Relaxed structures: P63/m Nb3Te4(11-20) on P21/c MoO2(10-1)

2 cells of Nb3Te4(11-20) on 5 of MoO2(10-1), with [0001] along [111]; the film is strained by +3.5% and −3.7% in the plane and +0.1% along its normal. The learned potential PET-MAD placed the film on the substrate, for up to three pairs of terminations. DFT then relaxed up to 6 Å on each side of the interface, with the rest of the substrate held and the rest of the film rigid, and the same atoms of each slab alone.

The interface (50 Mo, 36 Nb, 100 O and 48 Te atoms), relaxed in r2SCAN+rVV10:
234
Lattice="4.8651 5.5687 0 -14.5955 11.1374 0 0 0 43.2" pbc="T T F"
O -2.363 3.88 6.835
O 2.502 3.88 6.835
O -12.093 9.448 6.835
O -7.228 9.448 6.835
O -2.363 9.448 6.835
O -6.726 6.764 7.133
O -1.861 6.764 7.133
O 3.004 6.764 7.133
O -11.591 12.333 7.133
O -6.726 12.333 7.133
Mo -2.42 5.237 8.153
Mo 2.446 5.237 8.153
Mo -12.15 10.806 8.153
Mo -7.285 10.806 8.153
Mo -2.42 10.806 8.153
Mo -2.364 2.646 8.3
Mo -7.229 8.215 8.3
Mo -2.364 8.215 8.3
Mo -12.094 13.784 8.3
Mo -7.229 13.784 8.3
O -8.385 6.735 9.026
O -3.52 6.735 9.026
O 1.345 6.735 9.026
O -13.25 12.303 9.026
O -8.385 12.303 9.026
O -3.564 3.983 9.189
O 1.301 3.983 9.189
O -8.429 9.552 9.189
O -3.564 9.552 9.189
O -8.429 15.12 9.189
O -5.944 5.324 9.451
O -1.079 5.324 9.451
O 3.786 5.324 9.451
O -10.809 10.893 9.451
O -5.944 10.893 9.451
O -0.999 2.633 9.575
O -10.729 8.202 9.575
O -5.864 8.202 9.575
O -0.999 8.202 9.575
O -10.729 13.77 9.575
Mo 0.01 1.041 10.56
Mo -4.855 6.609 10.56
Mo 0.01 6.609 10.56
Mo -9.72 12.178 10.56
Mo -4.855 12.178 10.56
Mo -4.906 4.136 10.681
Mo -0.041 4.136 10.681
Mo -9.771 9.704 10.681
Mo -4.906 9.704 10.681
Mo -9.771 15.273 10.681
O 0.969 2.561 11.54
O -8.761 8.13 11.54
O -3.896 8.13 11.54
O 0.969 8.13 11.54
O -8.761 13.698 11.54
O -3.783 5.424 11.699
O 1.082 5.424 11.699
O -13.513 10.992 11.699
O -8.648 10.992 11.699
O -3.783 10.992 11.699
O -1.377 1.197 11.878
O -6.242 6.765 11.878
O -1.377 6.765 11.878
O -11.107 12.334 11.878
O -6.242 12.334 11.878
O -1.464 4.048 12.037
O 3.401 4.048 12.037
O -11.195 9.617 12.037
O -6.33 9.617 12.037
O -1.464 9.617 12.037
Mo -2.471 2.472 12.94
Mo -7.336 8.04 12.94
Mo -2.471 8.04 12.94
Mo -12.201 13.609 12.94
Mo -7.336 13.609 12.94
Mo -7.26 5.574 13.103
Mo -2.395 5.574 13.103
Mo 2.471 5.574 13.103
Mo -12.125 11.142 13.103
Mo -7.26 11.142 13.103
O -3.412 4.006 14.014
O 1.451 3.99 13.97
O -8.29 9.563 13.976
O -3.392 9.564 14.018
O -8.287 15.134 13.984
O -8.392 6.86 14.121
O 1.357 6.856 14.12
O -13.257 12.419 14.128
O -8.383 12.426 14.142
O -3.464 6.847 14.173
O -1.079 2.627 14.344
O -5.903 8.216 14.31
O -1.083 8.206 14.298
O -10.823 13.781 14.337
O -5.967 13.761 14.306
O -5.817 5.495 14.459
O -0.958 5.469 14.474
O 3.879 5.502 14.513
O -5.852 11.029 14.513
O -10.72 11.083 14.5
Mo -9.736 9.47 15.344
Mo -4.904 3.924 15.384
Mo 0.075 3.919 15.358
Mo -0.011 7.006 15.444
Mo -4.803 9.464 15.428
Mo -9.699 15.066 15.384
Mo -0.009 1.451 15.5
Mo -4.838 7.043 15.498
Mo -9.753 12.613 15.503
Mo -4.895 12.571 15.464
O 1.031 5.445 16.389
O -13.587 11.008 16.44
O -8.761 10.978 16.417
O -3.917 11.05 16.416
O 1.133 2.727 16.534
O -8.669 8.307 16.512
O 1.061 8.293 16.539
O -3.916 5.427 16.56
O -8.621 13.898 16.564
O -6.391 6.952 16.703
O -3.758 8.243 16.678
O -1.333 3.95 16.835
O 3.514 4.142 16.836
O -11.076 9.647 16.785
O -1.504 9.754 16.778
O -1.366 6.781 16.855
O -6.154 9.616 16.907
O -11.096 12.502 17.017
O -6.276 12.466 17.002
O -1.339 1.339 17.09
Mo -2.41 5.317 17.651
Mo -12.227 11.029 17.745
Mo -7.413 10.98 17.689
Mo -2.555 11.172 17.765
Mo -2.52 2.666 17.861
Mo 2.376 2.955 17.924
Mo 2.317 5.315 17.892
Mo -7.338 8.222 17.864
Mo -2.181 8.347 18.029
Mo -7.302 13.966 17.966
O -8.117 12.445 18.731
O -12.889 12.403 18.796
O -8.566 7.07 18.915
O -0.35 8.646 18.889
O 1.163 4.284 18.952
O -2.331 6.596 19.078
O -7.299 9.771 19.145
O -2.226 3.994 19.191
O -11.917 9.798 19.184
O 2.036 6.994 19.459
Te -5.68 6.772 19.705
Te -3.952 9.792 19.67
Nb -1.177 9.629 20.265
Te -10.726 15.338 20.306
Nb -3.11 7.416 20.641
Te 0.518 2.078 20.964
Nb -2.056 2.739 20.983
Nb -8.513 6.716 21.019
Nb -6.38 9.338 21.103
Nb 1.685 5.874 21.308
Te -6.477 12.11 21.503
Te -9.092 9.34 21.622
Te -3.644 4.849 21.913
Te -0.8 7.475 21.994
Nb 2.438 3.337 22.605
Nb 4.229 5.737 22.61
Te -12.676 9.854 22.703
Te -10.093 12.565 22.733
Te -2.25 10.822 22.896
Te -4.652 8.072 22.973
Te 0.144 4.662 23.434
Nb -7.387 7.954 23.377
Nb -4.989 10.757 23.391
Te 2.356 7.473 23.563
Nb -10.359 10.223 24.174
Nb -7.758 13.089 24.169
Te 1.103 1.579 24.706
Te 3.551 4.341 24.921
Te -9.831 7.572 24.89
Te -7.443 10.371 24.869
Nb -13.043 10.02 25.484
Nb -10.61 12.804 25.484
Te -6.217 7.06 25.972
Te -3.784 9.845 25.972
Nb -1.418 1.147 26.378
Nb 1.015 3.931 26.378
Te -10.674 10.465 26.933
Te -8.242 13.249 26.933
Te -1.724 3.815 26.982
Te 0.708 6.599 26.982
Nb -8.235 8.687 27.048
Nb -5.802 11.472 27.048
Nb -7.811 6.014 28.011
Nb -5.379 8.799 28.011
Te -5.372 4.227 28.122
Te -2.94 7.011 28.122
Te -11.894 13.661 28.069
Te -9.461 16.446 28.069
Nb -0.039 2.41 28.679
Nb 2.393 5.195 28.679
Te -9.831 7.634 29.085
Te -7.399 10.418 29.085
Nb -2.999 4.667 29.567
Nb -0.567 7.451 29.567
Te -6.204 7.167 30.24
Te -3.772 9.951 30.24
Te -2.502 1.946 30.28
Te -0.07 4.731 30.28
Nb -5.728 4.438 30.902
Nb -3.296 7.223 30.902
Te -13.284 12.369 31.175
Te -10.851 15.153 31.175
Nb -8.764 6.887 31.674
Nb -6.332 9.671 31.674
Te -9.171 9.675 32.077
Te -6.739 12.459 32.077
Te -3.357 4.847 32.346
Te -0.924 7.631 32.346
Nb -0.698 2.762 32.399
Nb 1.734 5.546 32.399
Nb 2.179 2.914 33.166
Nb 4.611 5.698 33.166
Te -7.187 5.567 33.59
Te -4.755 8.351 33.59
Nb -7.545 8.321 33.882
Nb -5.112 11.106 33.882
Te 0.274 4.364 34.466
Te 2.706 7.149 34.466
Te -12.617 10.272 34.646
Nb -9.832 10.281 34.63
Te -10.184 13.057 34.646
Nb -7.4 13.066 34.63
Te -9.749 7.756 35.868
Te -7.317 10.54 35.868

The strained slab of P63/m Nb3Te4(11-20) alone (36 Nb and 48 Te atoms), relaxed in r2SCAN+rVV10:
84
Lattice="4.8651 5.5687 0 -14.5955 11.1374 0 0 0 30.24" pbc="T T F"
Te -3.856 9.845 6.782
Te -6.085 6.878 6.949
Te -3.429 4.579 7.876
Nb -3.496 7.419 8.028
Nb -1.412 9.791 8.04
Te 0.776 2.14 8.065
Te -0.77 7.1 8.178
Te 3.361 4.766 8.256
Nb -8.366 6.444 8.804
Nb -5.99 9.174 8.809
Te -8.776 9.187 9.109
Te -6.309 11.949 9.095
Nb -1.074 3.585 9.455
Nb 1.459 6.183 9.544
Nb -0.474 0.957 10.216
Nb 1.822 3.526 10.269
Te -12.616 9.972 10.341
Te -10.21 12.725 10.339
Te -4.316 7.823 10.598
Te -1.858 10.622 10.599
Nb -7.155 7.85 10.986
Nb -4.678 10.619 10.973
Te -2.561 2.376 11.454
Te -0.132 5.122 11.52
Nb -10.23 10.345 11.786
Nb -7.824 13.14 11.765
Te 1.143 1.697 12.443
Te 3.586 4.501 12.386
Te -9.752 7.598 12.431
Te -7.308 10.396 12.432
Nb -12.947 10.108 13.121
Nb -10.514 12.893 13.121
Te -6.121 7.149 13.609
Te -3.688 9.933 13.609
Nb -1.321 1.235 14.014
Nb 1.111 4.02 14.014
Te -1.628 3.904 14.618
Te 0.804 6.688 14.618
Te -10.578 10.554 14.569
Te -8.146 13.338 14.569
Nb -8.139 8.776 14.684
Nb -5.706 11.56 14.684
Nb -7.715 6.103 15.648
Nb -5.282 8.887 15.648
Te -14.23 10.966 15.706
Te -11.798 13.75 15.706
Te -5.276 4.316 15.759
Te -2.844 7.1 15.759
Nb 0.057 2.499 16.316
Nb 2.489 5.284 16.316
Te -9.735 7.723 16.721
Te -7.303 10.507 16.721
Nb -2.903 4.755 17.204
Nb -0.471 7.54 17.204
Te -2.406 2.035 17.917
Te 0.027 4.819 17.917
Te -6.108 7.255 17.877
Te -3.675 10.04 17.877
Nb -5.632 4.527 18.539
Nb -3.199 7.311 18.539
Te -13.188 12.458 18.812
Te -10.755 15.242 18.812
Nb -8.668 6.976 19.31
Nb -6.235 9.76 19.31
Te -9.075 9.764 19.713
Te -6.643 12.548 19.713
Nb -0.602 2.85 20.035
Te -3.261 4.936 19.983
Nb 1.831 5.635 20.035
Te -0.828 7.72 19.983
Nb -0.158 0.218 20.803
Nb 2.275 3.002 20.803
Te -7.091 5.655 21.227
Te -4.659 8.44 21.227
Nb -7.449 8.41 21.519
Nb -5.016 11.194 21.519
Te -2.063 1.669 22.103
Te 0.37 4.453 22.103
Te -12.521 10.361 22.283
Nb -9.736 10.37 22.267
Te -10.088 13.145 22.283
Nb -7.303 13.155 22.267
Te -9.653 7.845 23.504
Te -7.22 10.629 23.504
